Relaxed structures: I4/mmm In(001) on I4/mmm NbGa3(112)

5 cells of In(001) on 2 of NbGa3(112), with [2-10] along [1-31]; the film is strained by +2.2% and −2.5% in the plane and +0.6% along its normal. The learned potential PET-MAD placed the film on the substrate, for up to three pairs of terminations. DFT then relaxed up to 6 Å on each side of the interface, with the rest of the substrate held and the rest of the film rigid, and the same atoms of each slab alone.

The interface (Ga36In25Nb12), relaxed in r2SCAN+rVV10:
73
Lattice="5.1008 5.3442 0 -5.1008 5.3442 0 0 0 38.4" pbc="T T F"
Ga -1.887 5.339 7.35
Ga 3.213 5.339 7.35
Ga 0.658 1.387 7.704
Ga 0.656 3.962 7.71
Ga 0.658 6.732 7.704
Ga 0.656 9.306 7.71
Nb -1.865 2.669 7.873
Nb -1.865 8.014 7.873
Ga -0.408 2.669 10.022
Ga -3.027 4.025 9.988
Ga 2.073 4.025 9.988
Nb -0.501 5.342 10.009
Nb 4.6 5.342 10.009
Ga -3.029 6.655 9.986
Ga 2.072 6.655 9.986
Ga -0.408 8.013 10.022
Nb 0.901 2.672 12.298
Ga -1.649 4.008 12.298
Ga 3.452 4.008 12.298
Ga -4.199 5.344 12.298
Ga 0.901 5.344 12.298
Ga -1.649 6.68 12.298
Ga 3.452 6.68 12.298
Nb 0.901 8.016 12.298
Ga -0.259 1.319 14.575
Ga 2.3 2.67 14.599
Ga -0.261 4.018 14.575
Nb -2.814 5.342 14.567
Nb 2.287 5.339 14.568
Ga -0.257 6.664 14.578
Ga 2.293 8.012 14.593
Ga -0.257 9.361 14.578
Ga 1.106 1.355 16.873
Nb -1.41 2.67 16.866
Ga 1.104 3.984 16.866
Ga -1.511 5.339 16.874
Ga 3.601 5.345 16.877
Ga 1.121 6.688 16.87
Nb -1.401 8.012 16.889
Ga 1.117 9.334 16.871
Ga 2.486 4.016 19.1
Nb -0.065 5.339 19.052
Nb 5.038 5.335 19.058
Ga -2.597 6.66 19.12
Ga -2.603 4.074 19.215
Ga 2.499 6.605 19.22
Ga -0.281 2.66 19.428
Ga 0.114 8.014 19.361
In 0.858 4.19 21.648
In 3.931 4.284 21.642
In 0.966 1.063 21.684
In -1.032 6.498 21.679
In -2.394 2.618 22.019
In 0.768 6.799 24.247
In -3.362 4.72 24.25
In 3.923 5.905 24.304
In -2.34 8.057 24.254
In -0.366 3.75 24.368
In -0.693 2.098 27.043
In 3.387 4.236 27.043
In 0.327 5.305 27.043
In -2.734 6.373 27.043
In 1.347 8.511 27.043
In 1.345 3.159 29.388
In -1.716 4.228 29.388
In -4.776 5.297 29.388
In 2.365 6.365 29.388
In -0.695 7.434 29.388
In -0.695 2.093 31.753
In 3.385 4.23 31.753
In 0.325 5.299 31.753
In -2.735 6.368 31.753
In 1.345 8.506 31.753

The strained slab of I4/mmm In(001) alone (In25), relaxed in r2SCAN+rVV10:
25
Lattice="5.1008 5.3442 0 -5.1008 5.3442 0 0 0 23.04" pbc="T T F"
In 0.552 1.59 6.55
In -2.509 2.659 6.55
In 1.572 4.797 6.55
In -1.489 5.865 6.55
In -0.469 9.072 6.55
In -0.468 3.728 9.018
In -3.529 4.797 9.018
In 3.612 5.866 9.018
In 0.552 6.935 9.018
In -2.509 8.003 9.018
In 0.555 1.595 11.52
In -2.505 2.664 11.52
In 1.575 4.801 11.52
In -1.485 5.87 11.52
In -0.465 9.077 11.52
In -0.467 3.725 13.866
In -3.528 4.794 13.866
In 3.614 5.862 13.866
In 0.553 6.931 13.866
In -2.507 8 13.866
In 0.553 1.59 16.231
In -2.507 2.658 16.231
In 1.573 4.796 16.231
In -1.487 5.865 16.231
In -0.467 9.072 16.231
